Relaxed structures from a DFT study of SiClF adsorbed on Si-terminated C49-TiSi2(021) (axes a < c < b)

They can include metastable forms and reference structures, such as a clean host or a free molecule. Learned potentials proposed many of the starting structures, and made any amorphous part.

A slab (ClFSi61Ti30), relaxed in rev-vdW-DF2 with the first 50 atoms held:
93
Lattice="11.7086 0 0 -1.6479 11.592 0 0 0 25" pbc="T T F"
Si 1.822 2.099 6
Si 10.859 4.418 6
Si 8.188 6.736 6
Si 5.517 9.055 6
Si 2.845 11.373 6
Si 8.806 2.053 6.371
Si 6.135 4.371 6.371
Si 3.464 6.689 6.371
Si 0.793 9.008 6.371
Si 9.83 11.326 6.371
Ti 7.108 0.096 7.026
Ti 4.437 2.414 7.026
Ti 1.766 4.732 7.026
Ti -0.906 7.051 7.026
Ti 8.132 9.369 7.026
Ti 11.299 2.226 7.299
Ti 8.627 4.544 7.299
Ti 5.956 6.863 7.299
Ti 3.285 9.181 7.299
Ti 0.614 11.499 7.299
Si 9.6 0.269 7.954
Si 6.929 2.587 7.954
Si 4.258 4.906 7.954
Si 1.586 7.224 7.954
Si -1.085 9.543 7.954
Si 4.876 0.222 8.325
Si 2.205 2.541 8.325
Si -0.466 4.859 8.325
Si 8.571 7.177 8.325
Si 5.9 9.496 8.325
Si 0.732 0.844 9.162
Si 9.77 3.162 9.162
Si 7.098 5.481 9.162
Si 4.427 7.799 9.162
Si 1.756 10.117 9.162
Si 7.717 0.797 9.533
Si 5.045 3.115 9.533
Si 2.374 5.434 9.533
Si -0.297 7.752 9.533
Si 8.74 10.07 9.533
Ti 3.347 1.158 10.188
Ti 0.676 3.477 10.188
Ti 9.713 5.795 10.188
Ti 7.042 8.114 10.188
Ti 4.371 10.432 10.188
Ti 10.209 0.97 10.46
Ti 7.538 3.289 10.46
Ti 4.866 5.607 10.46
Ti 2.195 7.926 10.46
Ti -0.476 10.244 10.46
Si 5.851 1.336 11.134
Si 3.171 3.663 11.134
Si 0.501 5.972 11.136
Si 9.538 8.291 11.136
Si 6.866 10.611 11.136
Si 1.118 1.301 11.489
Si 10.183 3.636 11.514
Si 7.518 5.965 11.513
Si 4.838 8.275 11.514
Si 2.154 10.564 11.489
Si 8.71 1.947 12.324
Si 6.05 4.272 12.311
Si 3.373 6.578 12.324
Si 0.695 8.882 12.322
Si 9.719 11.211 12.322
Si 3.928 1.828 12.75
Si 1.258 4.177 12.823
Si 10.293 6.461 12.816
Si 7.62 8.781 12.816
Si 4.982 11.106 12.822
Ti 8.582 4.495 13.334
Ti 5.914 6.811 13.334
Ti 0.543 11.418 13.27
Ti 11.256 2.176 13.356
Ti 3.241 9.132 13.356
Ti 6.46 2.072 13.589
Ti 3.814 4.369 13.589
Ti 1.125 6.683 13.617
Ti 10.162 9.01 13.621
Ti 7.482 11.329 13.617
Si 4.703 0.076 14.302
Si 2.085 2.349 14.302
Si -0.548 4.764 14.369
Si 8.493 7.088 14.365
Si 5.817 9.401 14.369
Si 8.885 2.153 14.637
Si 6.223 4.472 14.625
Si 3.552 6.782 14.637
Si 0.885 9.113 14.637
Si 9.921 11.432 14.637
Si 3.538 1.378 15.919
F 4.414 2.385 16.833
Cl 2.546 0.23 17.35

A slab (ClFSi61Ti30), relaxed in rev-vdW-DF2 with the first 50 atoms held:
93
Lattice="11.7086 0 0 -1.6479 11.592 0 0 0 25" pbc="T T F"
Si 1.822 2.099 6
Si 10.859 4.418 6
Si 8.188 6.736 6
Si 5.517 9.055 6
Si 2.845 11.373 6
Si 8.806 2.053 6.371
Si 6.135 4.371 6.371
Si 3.464 6.689 6.371
Si 0.793 9.008 6.371
Si 9.83 11.326 6.371
Ti 7.108 0.096 7.026
Ti 4.437 2.414 7.026
Ti 1.766 4.732 7.026
Ti -0.906 7.051 7.026
Ti 8.132 9.369 7.026
Ti 11.299 2.226 7.299
Ti 8.627 4.544 7.299
Ti 5.956 6.863 7.299
Ti 3.285 9.181 7.299
Ti 0.614 11.499 7.299
Si 9.6 0.269 7.954
Si 6.929 2.587 7.954
Si 4.258 4.906 7.954
Si 1.586 7.224 7.954
Si -1.085 9.543 7.954
Si 4.876 0.222 8.325
Si 2.205 2.541 8.325
Si -0.466 4.859 8.325
Si 8.571 7.177 8.325
Si 5.9 9.496 8.325
Si 0.732 0.844 9.162
Si 9.77 3.162 9.162
Si 7.098 5.481 9.162
Si 4.427 7.799 9.162
Si 1.756 10.117 9.162
Si 7.717 0.797 9.533
Si 5.045 3.115 9.533
Si 2.374 5.434 9.533
Si -0.297 7.752 9.533
Si 8.74 10.07 9.533
Ti 3.347 1.158 10.188
Ti 0.676 3.477 10.188
Ti 9.713 5.795 10.188
Ti 7.042 8.114 10.188
Ti 4.371 10.432 10.188
Ti 10.209 0.97 10.46
Ti 7.538 3.289 10.46
Ti 4.866 5.607 10.46
Ti 2.195 7.926 10.46
Ti -0.476 10.244 10.46
Si 3.171 3.663 11.129
Si 0.503 5.973 11.132
Si 9.537 8.293 11.13
Si 6.874 10.61 11.128
Si 5.841 1.334 11.151
Si 1.141 1.332 11.508
Si 10.189 3.645 11.517
Si 7.517 5.964 11.517
Si 4.851 8.272 11.508
Si 2.16 10.584 11.505
Si 8.722 1.948 12.322
Si 6.044 4.271 12.321
Si 3.373 6.579 12.314
Si 9.734 11.222 12.313
Si 0.72 8.926 12.4
Si 3.899 1.853 12.805
Si 1.252 4.14 12.809
Si 10.295 6.466 12.788
Si 7.617 8.776 12.807
Si 4.983 11.075 12.805
Ti 11.254 2.167 13.342
Ti 8.587 4.498 13.338
Ti 5.903 6.809 13.341
Ti 3.272 9.109 13.304
Ti 0.545 11.476 13.304
Ti 6.484 2.074 13.598
Ti 3.782 4.369 13.615
Ti 1.113 6.682 13.594
Ti 10.149 8.997 13.587
Ti 7.489 11.314 13.614
Si 4.828 0.168 14.284
Si 2.096 2.458 14.364
Si -0.547 4.776 14.354
Si 8.499 7.086 14.353
Si 5.834 9.376 14.36
Si 8.895 2.145 14.636
Si 6.215 4.471 14.636
Si 3.519 6.788 14.632
Si 9.921 11.393 14.632
Si 0.804 9.027 14.779
Si 2.067 10.606 15.967
F 1.159 11.55 16.916
Cl 3.353 9.689 17.327

A slab (ClFSi61Ti30), relaxed in rev-vdW-DF2 with the first 50 atoms held:
93
Lattice="11.7086 0 0 -1.6479 11.592 0 0 0 25" pbc="T T F"
Si 1.822 2.099 6
Si 10.859 4.418 6
Si 8.188 6.736 6
Si 5.517 9.055 6
Si 2.845 11.373 6
Si 8.806 2.053 6.371
Si 6.135 4.371 6.371
Si 3.464 6.689 6.371
Si 0.793 9.008 6.371
Si 9.83 11.326 6.371
Ti 7.108 0.096 7.026
Ti 4.437 2.414 7.026
Ti 1.766 4.732 7.026
Ti -0.906 7.051 7.026
Ti 8.132 9.369 7.026
Ti 11.299 2.226 7.299
Ti 8.627 4.544 7.299
Ti 5.956 6.863 7.299
Ti 3.285 9.181 7.299
Ti 0.614 11.499 7.299
Si 9.6 0.269 7.954
Si 6.929 2.587 7.954
Si 4.258 4.906 7.954
Si 1.586 7.224 7.954
Si -1.085 9.543 7.954
Si 4.876 0.222 8.325
Si 2.205 2.541 8.325
Si -0.466 4.859 8.325
Si 8.571 7.177 8.325
Si 5.9 9.496 8.325
Si 0.732 0.844 9.162
Si 9.77 3.162 9.162
Si 7.098 5.481 9.162
Si 4.427 7.799 9.162
Si 1.756 10.117 9.162
Si 7.717 0.797 9.533
Si 5.045 3.115 9.533
Si 2.374 5.434 9.533
Si -0.297 7.752 9.533
Si 8.74 10.07 9.533
Ti 3.347 1.158 10.188
Ti 0.676 3.477 10.188
Ti 9.713 5.795 10.188
Ti 7.042 8.114 10.188
Ti 4.371 10.432 10.188
Ti 10.209 0.97 10.46
Ti 7.538 3.289 10.46
Ti 4.866 5.607 10.46
Ti 2.195 7.926 10.46
Ti -0.476 10.244 10.46
Si 5.842 1.343 11.135
Si 3.173 3.653 11.136
Si 0.5 5.973 11.135
Si 9.537 8.292 11.136
Si 6.874 10.61 11.135
Si 1.147 1.316 11.514
Si 10.189 3.645 11.512
Si 7.508 5.957 11.514
Si 4.825 8.246 11.489
Si 2.142 10.575 11.489
Si 8.719 1.952 12.309
Si 6.044 4.26 12.324
Si 3.365 6.564 12.323
Si 0.682 8.892 12.323
Si 9.733 11.22 12.324
Si 3.927 1.859 12.822
Si 1.255 4.142 12.815
Si 10.29 6.463 12.814
Si 7.654 8.786 12.822
Si 4.951 11.101 12.757
Ti 11.254 2.176 13.334
Ti 8.585 4.492 13.334
Ti 3.213 9.099 13.273
Ti 5.912 6.814 13.356
Ti 0.572 11.449 13.356
Ti 6.484 2.051 13.591
Ti 3.796 4.364 13.617
Ti 1.123 6.69 13.62
Ti 10.153 9.009 13.617
Ti 7.484 11.345 13.591
Si 4.761 0.037 14.305
Si 5.732 9.354 14.305
Si 2.122 2.445 14.368
Si -0.545 4.769 14.363
Si 8.487 7.082 14.368
Si 8.893 2.152 14.622
Si 6.222 4.464 14.638
Si 3.555 6.792 14.638
Si 0.882 9.112 14.638
Si 9.91 11.425 14.638
Si 4.479 10.556 15.943
F 3.614 9.564 16.89
Cl 7.131 0.119 17.352

A slab (ClFSi61Ti30), relaxed in rev-vdW-DF2 with the first 50 atoms held:
93
Lattice="11.7086 0 0 -1.6479 11.592 0 0 0 25" pbc="T T F"
Si 1.822 2.099 6
Si 10.859 4.418 6
Si 8.188 6.736 6
Si 5.517 9.055 6
Si 2.845 11.373 6
Si 8.806 2.053 6.371
Si 6.135 4.371 6.371
Si 3.464 6.689 6.371
Si 0.793 9.008 6.371
Si 9.83 11.326 6.371
Ti 7.108 0.096 7.026
Ti 4.437 2.414 7.026
Ti 1.766 4.732 7.026
Ti -0.906 7.051 7.026
Ti 8.132 9.369 7.026
Ti 11.299 2.226 7.299
Ti 8.627 4.544 7.299
Ti 5.956 6.863 7.299
Ti 3.285 9.181 7.299
Ti 0.614 11.499 7.299
Si 9.6 0.269 7.954
Si 6.929 2.587 7.954
Si 4.258 4.906 7.954
Si 1.586 7.224 7.954
Si -1.085 9.543 7.954
Si 4.876 0.222 8.325
Si 2.205 2.541 8.325
Si -0.466 4.859 8.325
Si 8.571 7.177 8.325
Si 5.9 9.496 8.325
Si 0.732 0.844 9.162
Si 9.77 3.162 9.162
Si 7.098 5.481 9.162
Si 4.427 7.799 9.162
Si 1.756 10.117 9.162
Si 7.717 0.797 9.533
Si 5.045 3.115 9.533
Si 2.374 5.434 9.533
Si -0.297 7.752 9.533
Si 8.74 10.07 9.533
Ti 3.347 1.158 10.188
Ti 0.676 3.477 10.188
Ti 9.713 5.795 10.188
Ti 7.042 8.114 10.188
Ti 4.371 10.432 10.188
Ti 10.209 0.97 10.46
Ti 7.538 3.289 10.46
Ti 4.866 5.607 10.46
Ti 2.195 7.926 10.46
Ti -0.476 10.244 10.46
Si 5.844 1.337 11.137
Si 3.173 3.654 11.133
Si 0.5 5.974 11.133
Si 9.539 8.293 11.137
Si 6.867 10.611 11.124
Si 1.151 1.322 11.513
Si 10.184 3.643 11.514
Si 7.513 5.954 11.514
Si 4.823 8.255 11.5
Si 2.167 10.595 11.514
Si 8.71 1.955 12.324
Si 6.042 4.257 12.323
Si 3.364 6.574 12.326
Si 0.694 8.9 12.323
Si 9.748 11.217 12.323
Si 3.92 1.828 12.804
Si 1.256 4.145 12.801
Si 10.295 6.457 12.803
Si 7.616 8.788 12.84
Si 4.956 11.096 12.832
Ti 11.256 2.176 13.336
Ti 8.579 4.484 13.347
Ti 5.913 6.792 13.338
Ti 3.221 9.129 13.338
Ti 0.561 11.443 13.346
Ti 6.458 2.046 13.614
Ti 3.787 4.366 13.61
Ti 1.118 6.683 13.611
Ti 10.154 9 13.614
Ti 7.511 11.351 13.591
Si 5.709 9.282 14.343
Si 4.774 0.141 14.36
Si 2.124 2.456 14.364
Si -0.539 4.768 14.363
Si 8.505 7.062 14.36
Si 8.917 2.145 14.643
Si 6.209 4.46 14.639
Si 3.542 6.777 14.644
Si 0.869 9.095 14.639
Si 9.906 11.442 14.642
Si 6.867 10.726 15.96
F 5.77 11.477 16.882
Cl 7.89 9.575 17.358

A slab (ClFSi61Ti30), relaxed in rev-vdW-DF2 with the first 50 atoms held:
93
Lattice="11.7086 0 0 -1.6479 11.592 0 0 0 25" pbc="T T F"
Si 1.822 2.099 6
Si 10.859 4.418 6
Si 8.188 6.736 6
Si 5.517 9.055 6
Si 2.845 11.373 6
Si 8.806 2.053 6.371
Si 6.135 4.371 6.371
Si 3.464 6.689 6.371
Si 0.793 9.008 6.371
Si 9.83 11.326 6.371
Ti 7.108 0.096 7.026
Ti 4.437 2.414 7.026
Ti 1.766 4.732 7.026
Ti -0.906 7.051 7.026
Ti 8.132 9.369 7.026
Ti 11.299 2.226 7.299
Ti 8.627 4.544 7.299
Ti 5.956 6.863 7.299
Ti 3.285 9.181 7.299
Ti 0.614 11.499 7.299
Si 9.6 0.269 7.954
Si 6.929 2.587 7.954
Si 4.258 4.906 7.954
Si 1.586 7.224 7.954
Si -1.085 9.543 7.954
Si 4.876 0.222 8.325
Si 2.205 2.541 8.325
Si -0.466 4.859 8.325
Si 8.571 7.177 8.325
Si 5.9 9.496 8.325
Si 0.732 0.844 9.162
Si 9.77 3.162 9.162
Si 7.098 5.481 9.162
Si 4.427 7.799 9.162
Si 1.756 10.117 9.162
Si 7.717 0.797 9.533
Si 5.045 3.115 9.533
Si 2.374 5.434 9.533
Si -0.297 7.752 9.533
Si 8.74 10.07 9.533
Ti 3.347 1.158 10.188
Ti 0.676 3.477 10.188
Ti 9.713 5.795 10.188
Ti 7.042 8.114 10.188
Ti 4.371 10.432 10.188
Ti 10.209 0.97 10.46
Ti 7.538 3.289 10.46
Ti 4.866 5.607 10.46
Ti 2.195 7.926 10.46
Ti -0.476 10.244 10.46
Si 5.839 1.337 11.13
Si 3.173 3.651 11.134
Si 0.506 5.972 11.128
Si 9.548 8.292 11.15
Si 6.86 10.612 11.107
Si 1.138 1.303 11.512
Si 10.177 3.645 11.49
Si 7.504 5.946 11.518
Si 4.83 8.274 11.512
Si 2.166 10.583 11.504
Si 8.711 1.947 12.313
Si 6.035 4.25 12.322
Si 3.363 6.577 12.324
Si 0.678 8.894 12.326
Si 9.743 11.222 12.426
Si 3.927 1.824 12.806
Si 1.27 4.146 12.805
Si 10.334 6.45 12.8
Si 7.628 8.803 12.777
Si 4.933 11.098 12.809
Ti 11.238 2.239 13.297
Ti 8.593 4.449 13.335
Ti 5.89 6.813 13.346
Ti 3.221 9.128 13.343
Ti 0.615 11.434 13.329
Ti 7.444 11.318 13.536
Ti 6.469 2.037 13.606
Ti 3.793 4.366 13.612
Ti 1.122 6.687 13.615
Ti 10.135 8.979 13.661
Si 8.398 6.923 14.158
Si 5.808 9.373 14.316
Si 4.799 0.128 14.358
Si 2.127 2.443 14.374
Si -0.528 4.766 14.356
Si 8.908 2.097 14.639
Si 6.211 4.438 14.642
Si 3.527 6.771 14.646
Si 0.881 9.101 14.639
Si 0.06 0.172 14.771
Si 8.264 10.684 15.807
Cl 9.297 8.842 16.295
F 7.842 11.183 17.279
